Relaxed structures: R-3 Mo3Te4(11-20) on Cmcm InI(010)

2 cells of Mo3Te4(11-20) on 6 of InI(010), with [1-102] along [100]; the film is strained by +2.3% and −4.0% in the plane and +1.2% along its normal. The learned potential PET-MAD placed the film on the substrate, for up to three pairs of terminations. DFT then relaxed up to 6 Å on each side of the interface, with the rest of the substrate held and the rest of the film rigid, and the same atoms of each slab alone.

The interface (48 I, 48 In, 36 Mo and 48 Te atoms), relaxed in r2SCAN+rVV10:
180
Lattice="0 9.7038 0 -14.133 0 0 0 0 56" pbc="T T F"
In -12.947 4.851 7.354
In -8.236 4.851 7.354
In -3.525 4.851 7.354
In -12.947 9.703 7.354
In -8.236 9.703 7.354
In -3.525 9.703 7.354
I -10.589 2.431 7.927
I -5.878 2.431 7.927
I -1.167 2.431 7.927
I -10.589 7.283 7.927
I -5.878 7.283 7.927
I -1.167 7.283 7.927
I -12.952 0 10.563
I -8.241 0 10.563
I -3.53 0 10.563
I -12.952 4.852 10.563
I -8.241 4.852 10.563
I -3.53 4.852 10.563
In -10.606 2.416 11.142
In -5.895 2.416 11.142
In -1.184 2.416 11.142
In -10.606 7.268 11.142
In -5.895 7.268 11.142
In -1.184 7.268 11.142
In -12.955 2.426 13.657
In -8.244 2.426 13.657
In -3.533 2.426 13.657
In -12.955 7.278 13.657
In -8.244 7.278 13.657
In -3.533 7.278 13.657
I -10.6 0 14.246
I -5.889 0 14.246
I -1.178 0 14.246
I -10.6 4.852 14.246
I -5.889 4.852 14.246
I -1.178 4.852 14.246
I -12.955 2.426 16.865
I -8.244 2.426 16.865
I -3.533 2.426 16.865
I -12.955 7.278 16.865
I -8.244 7.278 16.865
I -3.533 7.278 16.865
In -10.6 0 17.453
In -5.889 0 17.453
In -1.178 0 17.453
In -10.6 4.852 17.453
In -5.889 4.852 17.453
In -1.178 4.852 17.453
In -12.955 0 19.972
In -8.244 0 19.972
In -3.533 0 19.972
In -12.955 4.852 19.972
In -8.244 4.852 19.972
In -3.533 4.852 19.972
I -10.6 2.426 20.56
I -5.889 2.426 20.56
I -1.178 2.426 20.56
I -10.6 7.278 20.56
I -5.889 7.278 20.56
I -1.178 7.278 20.56
I -12.955 0 23.179
I -8.244 0 23.179
I -3.533 0 23.179
I -12.955 4.852 23.179
I -8.244 4.852 23.179
I -3.533 4.852 23.179
In -10.6 2.426 23.767
In -5.889 2.426 23.767
In -1.178 2.426 23.767
In -10.6 7.278 23.767
In -5.889 7.278 23.767
In -1.178 7.278 23.767
In -12.904 2.296 26.159
In -8.275 2.301 26.185
In -3.575 2.45 26.31
In -3.633 7.5 26.268
In -12.972 7.222 26.381
In -8.207 7.417 26.456
I -10.492 4.912 26.838
I -10.735 9.534 26.793
I -5.864 0.042 26.857
I -1.209 4.806 26.877
I -1.189 9.694 26.959
I -5.943 4.862 27.057
I -12.708 2.482 29.239
I -8.549 1.815 29.262
I -3.562 2.41 29.452
I -13.059 7.146 29.724
In -1.747 5.544 29.856
In -10.557 4.853 30.025
I -8.007 7.52 29.994
In -1.144 0.334 30.21
In -5.429 5.122 30.157
I -3.945 8.128 30.173
In -10.904 0.213 30.779
In -6.357 0.144 31.026
Te -0.654 3.337 32.011
Te -7.631 3.64 32.059
Te -11.199 3.057 33.14
Te -4.117 3.163 33.217
Mo -6.404 1.642 33.498
Mo -13.474 1.488 33.567
Te -8.661 0.057 33.695
Te -1.593 9.661 33.74
Mo -13.507 4.083 34.255
Mo -6.403 4.195 34.359
Mo -1.623 2.602 34.513
Mo -8.67 2.685 34.489
Te -4.996 9.432 34.811
Te -12.001 9.385 34.925
Te -1.614 5.333 35.054
Te -8.711 5.366 35.135
Mo -12.137 2.316 35.731
Mo -5.048 2.32 35.742
Mo -7.254 0.842 35.946
Mo -0.176 0.802 35.982
Te -12.109 5.024 36.392
Te -4.969 5.003 36.496
Mo -7.37 3.496 36.681
Mo -0.318 3.478 36.66
Te -9.598 1.843 36.949
Te -2.529 1.789 36.98
Te -0.614 7.932 37.091
Te -7.658 7.967 37.092
Te -13.059 1.811 38.293
Te -5.993 1.811 38.293
Te -11.155 7.977 38.432
Te -4.089 7.977 38.432
Mo -13.325 6.279 38.734
Mo -6.258 6.279 38.734
Te -8.602 4.779 38.932
Te -1.536 4.779 38.932
Mo -13.541 8.947 39.409
Mo -6.474 8.947 39.409
Mo -8.621 7.429 39.648
Mo -1.555 7.429 39.648
Te -8.794 0.396 40.3
Te -1.727 0.396 40.3
Te -11.93 4.504 40.276
Te -4.863 4.504 40.276
Mo -12.106 7.172 40.935
Mo -5.04 7.172 40.935
Mo -7.183 5.65 41.171
Mo -0.117 5.65 41.171
Te -12.137 0.113 41.652
Te -5.071 0.113 41.652
Mo -7.415 8.315 41.845
Mo -0.348 8.315 41.845
Te -9.571 6.606 42.154
Te -2.505 6.606 42.154
Te -7.672 3.084 42.284
Te -0.605 3.084 42.284
Te -13.053 6.681 43.486
Te -5.987 6.681 43.486
Te -11.159 3.106 43.602
Te -4.093 3.106 43.602
Mo -13.342 1.413 43.928
Mo -6.276 1.413 43.928
Te -8.654 9.605 44.143
Te -1.588 9.605 44.143
Mo -13.504 4.116 44.593
Mo -6.438 4.116 44.593
Mo -8.625 2.617 44.838
Mo -1.559 2.617 44.838
Te -8.777 5.287 45.53
Te -1.71 5.287 45.53
Te -12.005 9.317 45.517
Te -4.939 9.317 45.517
Mo -12.135 2.325 46.116
Mo -5.069 2.325 46.116
Mo -7.225 0.84 46.3
Mo -0.159 0.84 46.3
Te -12.146 4.972 46.835
Te -5.08 4.972 46.835
Mo -7.343 3.472 46.961
Mo -0.277 3.472 46.961
Te -9.58 1.855 47.423
Te -2.513 1.855 47.423
Te -13.177 1.693 48.65
Te -6.111 1.693 48.65

The strained slab of R-3 Mo3Te4(11-20) alone (36 Mo and 48 Te atoms), relaxed in r2SCAN+rVV10:
84
Lattice="0 9.7038 0 -14.133 0 0 0 0 30.24" pbc="T T F"
Te -7.699 3.25 6.78
Te -0.632 3.25 6.78
Te -11.255 3.002 7.963
Te -4.189 3.002 7.963
Mo -13.56 1.465 8.394
Mo -6.494 1.465 8.394
Te -8.69 9.647 8.599
Te -1.623 9.647 8.599
Mo -13.573 4.074 9.079
Mo -6.507 4.074 9.079
Mo -8.75 2.612 9.363
Mo -1.683 2.612 9.363
Te -12.07 9.398 9.756
Te -5.003 9.398 9.756
Te -8.743 5.315 9.861
Te -1.676 5.315 9.861
Mo -12.186 2.328 10.564
Mo -5.12 2.328 10.564
Mo -7.302 0.83 10.844
Mo -0.235 0.83 10.844
Te -12.142 5.034 11.188
Te -5.075 5.034 11.188
Mo -7.422 3.491 11.487
Mo -0.355 3.491 11.487
Te -9.66 1.824 11.811
Te -2.593 1.824 11.811
Te -7.706 7.933 11.911
Te -0.639 7.933 11.911
Te -13.094 1.808 13.118
Te -6.027 1.808 13.118
Te -11.189 7.975 13.257
Te -4.123 7.975 13.257
Mo -13.359 6.277 13.559
Mo -6.292 6.277 13.559
Te -8.637 4.777 13.756
Te -1.57 4.777 13.756
Mo -13.575 8.945 14.233
Mo -6.508 8.945 14.233
Mo -8.655 7.427 14.473
Mo -1.589 7.427 14.473
Te -8.828 0.394 15.125
Te -1.762 0.394 15.125
Te -11.964 4.502 15.101
Te -4.897 4.502 15.101
Mo -12.14 7.17 15.76
Mo -5.074 7.17 15.76
Mo -7.217 5.648 15.996
Mo -0.151 5.648 15.996
Te -12.171 0.11 16.477
Te -5.105 0.11 16.477
Mo -7.449 8.312 16.67
Mo -0.382 8.312 16.67
Te -9.605 6.604 16.979
Te -2.539 6.604 16.979
Te -7.706 3.082 17.109
Te -0.639 3.082 17.109
Te -13.087 6.679 18.311
Te -6.021 6.679 18.311
Te -11.193 3.104 18.427
Te -4.127 3.104 18.427
Mo -13.376 1.411 18.753
Mo -6.31 1.411 18.753
Te -8.688 9.603 18.967
Te -1.622 9.603 18.967
Mo -13.538 4.114 19.418
Mo -6.472 4.114 19.418
Mo -8.659 2.615 19.663
Mo -1.593 2.615 19.663
Te -12.039 9.315 20.342
Te -4.973 9.315 20.342
Te -8.811 5.285 20.355
Te -1.745 5.285 20.355
Mo -12.169 2.323 20.941
Mo -5.103 2.323 20.941
Mo -7.259 0.838 21.125
Mo -0.193 0.838 21.125
Te -12.18 4.97 21.66
Te -5.114 4.97 21.66
Mo -7.377 3.469 21.786
Mo -0.311 3.469 21.786
Te -9.614 1.853 22.248
Te -2.547 1.853 22.248
Te -13.211 1.691 23.475
Te -6.145 1.691 23.475
